Relaxed crystal structures

Y2TiN3 (P-3m1), relaxed in r2SCAN:
{"group": "P-3m1", "cell": {"a": 3.287, "c": 8.126}, "sites": [["Y", "2d", "1/3", "2/3", 0.3234], ["Ti", "1a", 0, 0, 0], ["N", "1b", 0, 0, 0.5], ["N", "2d", "1/3", "2/3", 0.8584]]}

LuSc2N3 (P-3m1), relaxed in r2SCAN:
{"group": "P-3m1", "cell": {"a": 3.24, "c": 7.928}, "sites": [["Sc", "2d", "1/3", "2/3", 0.3376], ["Lu", "1a", 0, 0, 0], ["N", "1b", 0, 0, 0.5], ["N", "2d", "1/3", "2/3", 0.8256]]}
